Relaxed surfaces of SrTaO3 (Pnma)

Miller indices refer to the conventional cell with roughly a = 5.7 Å, b = 8.1 Å, c = 5.7 Å. A slab's termination, or an adsorbate's site, needn't be the most stable one. Unless it was free, the lattice is the bulk crystal's, which may come from another functional.

A (111) slab (36 O, 12 Sr and 12 Ta atoms), relaxed in r2SCAN with the first 24 atoms held:
60
Lattice="8.0368 0 0 -4.0144 9.0263 0 0 0 26.1966" pbc="T T F"
O 6.081 2.767 11.237
O 1.953 2.718 11.335
Sr 0.017 7.249 11.298
Sr 4.033 7.248 11.3
O 4.012 4.592 11.981
O 5.824 0.09 12.205
Ta -2.015 4.554 12.181
Ta 2.003 4.554 12.181
O -1.817 9.018 12.157
O -0.006 4.516 12.381
O 2.053 6.39 13.027
Sr -0.027 1.86 13.061
Sr 3.989 1.859 13.063
O -2.075 6.341 13.125
O 4.012 8.309 13.829
O 5.824 3.611 13.955
O 2.197 3.708 14.005
Ta -2.015 8.173 13.98
Ta 2.003 8.173 13.98
O -0.006 8.036 14.131
O 2.059 0.978 14.835
O 5.968 0.929 14.933
Sr 0.011 5.459 14.898
Sr 4.032 5.46 14.896
O 5.948 4.54 7.883
Sr -3.918 8.877 8
O 2.086 4.486 8.105
Sr 4.021 3.079 8.459
O 6.324 1.604 8.591
O 1.686 1.699 8.614
Ta -1.932 6.197 8.669
O 0.032 6.247 8.788
Ta 2.049 6.126 8.932
O 4.002 6.396 8.864
Sr -0.026 3.484 9.013
O -2.036 8.155 9.572
O 2.024 8.033 9.716
Ta 2.027 0.931 10.331
Ta 6.011 0.957 10.343
O 4.018 1.104 10.264
O -0.008 0.787 10.61
O -1.92 5.674 10.569
O -0.012 2.739 15.646
O 2.206 7.083 15.607
Ta 6.024 2.744 15.827
Ta 1.987 2.767 15.83
O 4.011 2.81 15.793
O -2.009 4.699 16.446
O 2.015 4.585 16.583
Sr 4.023 0.239 17.072
O -0.01 6.531 17.26
Ta -2.051 6.592 17.256
O 4.059 6.288 17.396
Ta 1.949 6.543 17.481
O 2.159 1.997 17.566
O 5.879 2.083 17.586
Sr -0.011 0.59 17.76
O -2.049 8.23 18.087
Sr 3.872 3.834 18.189
O 2.058 8.187 18.295

A (010) slab (72 O, 24 Sr and 24 Ta atoms), relaxed in r2SCAN with the first 48 atoms held:
120
Lattice="8.0368 0 0 -4.0066 12.0551 0 0 0 31.5649" pbc="T T F"
O 5.832 0 13.707
O 4.02 2.205 13.707
O 1.817 4.019 13.707
O 0.006 6.224 13.707
O -2.197 8.037 13.707
O 4.028 10.242 13.707
O 2.205 0 13.817
O 0.002 1.813 13.817
Ta 2.011 2.009 13.762
Ta 6.03 2.009 13.762
O 6.227 4.018 13.817
O 4.024 5.832 13.817
Ta -2.003 6.028 13.762
Ta 2.015 6.028 13.762
O 2.213 8.036 13.817
O 0.01 9.85 13.817
Ta -1.999 10.046 13.762
Ta 2.019 10.046 13.762
O 5.97 1.959 15.782
O 2.061 2.069 15.782
Sr 0.025 3.999 15.782
Sr 4.041 3.997 15.782
O 1.956 5.978 15.782
O -1.953 6.087 15.782
Sr 0.027 8.016 15.782
Sr 4.047 8.018 15.782
O -2.059 9.996 15.782
O 2.069 10.105 15.782
Sr -3.988 12.034 15.782
Sr 0.033 12.036 15.782
O 2.205 0 17.748
O 0.002 1.813 17.748
O 6.227 4.018 17.748
O 4.024 5.832 17.748
O 2.213 8.036 17.748
O 0.01 9.85 17.748
Ta 2.011 2.009 17.803
Ta 6.03 2.009 17.803
Ta -2.003 6.028 17.803
Ta 2.015 6.028 17.803
Ta -1.999 10.046 17.803
Ta 2.019 10.046 17.803
O 5.832 0 17.858
O 4.02 2.205 17.858
O 1.817 4.019 17.858
O 0.006 6.224 17.858
O -2.197 8.037 17.858
O 4.028 10.242 17.858
O 6.012 1.493 7.831
O -2.001 6.55 7.829
O -2.094 9.884 7.812
O 2.111 10.213 7.813
Sr 4.046 0.032 7.868
Sr 8 0.01 7.855
Sr -0.038 8.016 7.875
Sr 4.046 8.037 7.851
Ta 6.029 2.04 9.618
Ta 6.022 6.006 9.616
O 0.01 1.997 9.723
Ta 2.002 2.076 9.707
O 2.022 4.023 9.738
O 6.012 4.022 9.741
Ta 2.008 5.97 9.705
O 4.007 6.081 9.733
Ta 2.015 10.046 9.737
Ta -2.007 10.055 9.738
O 0.005 10.074 9.69
O 4.007 1.969 9.787
O 0.009 6.046 9.777
O 1.989 8.075 9.758
O -2.022 12.024 9.759
O 4.024 10.026 9.864
O 6.037 0.002 10.033
O -1.984 8.041 10.031
Sr -0.063 4.029 11.629
Sr 4.075 4.027 11.627
Sr -0.009 0.043 11.726
Sr 4.007 0.042 11.726
O 1.969 1.867 11.734
O 6.076 2.108 11.743
O 5.992 5.929 11.744
O 2.052 6.168 11.734
Sr 0.001 8.02 11.733
Sr 4.014 8.007 11.719
O 1.942 9.963 11.779
O -1.919 10.128 11.779
O 1.971 1.885 19.802
O 6.107 2.099 19.801
O 5.958 5.931 19.801
O 2.056 6.152 19.803
O 1.977 10.003 19.82
O -1.954 10.086 19.82
Sr 0.011 0.057 19.939
Sr 3.98 0.056 19.935
Sr -0.014 4.016 19.898
Sr 4.015 4.038 19.896
Sr 0.032 8.004 19.938
Sr 3.998 7.994 19.938
O 2.009 4.022 21.477
Ta 2.008 10.041 21.726
Ta -2 10.062 21.726
O 4.024 10.053 21.729
O 2.004 0.008 21.825
O -0.01 2.049 21.814
O 4.031 2.042 21.758
Ta 6.014 1.96 21.848
O 6.02 4.021 21.752
O -0.015 6.002 21.754
O 4.026 6.003 21.815
Ta -2.001 6.089 21.845
O 2.011 8.038 21.826
O -2.006 8.053 21.787
O 0.006 10.05 21.785
O 2.013 12.049 21.784
Ta 1.998 1.995 21.943
Ta 2.016 6.053 21.943
O 2.031 2.481 23.722
O 1.985 5.565 23.721
Sr 0.017 3.995 23.779
Sr 4 4.05 23.776
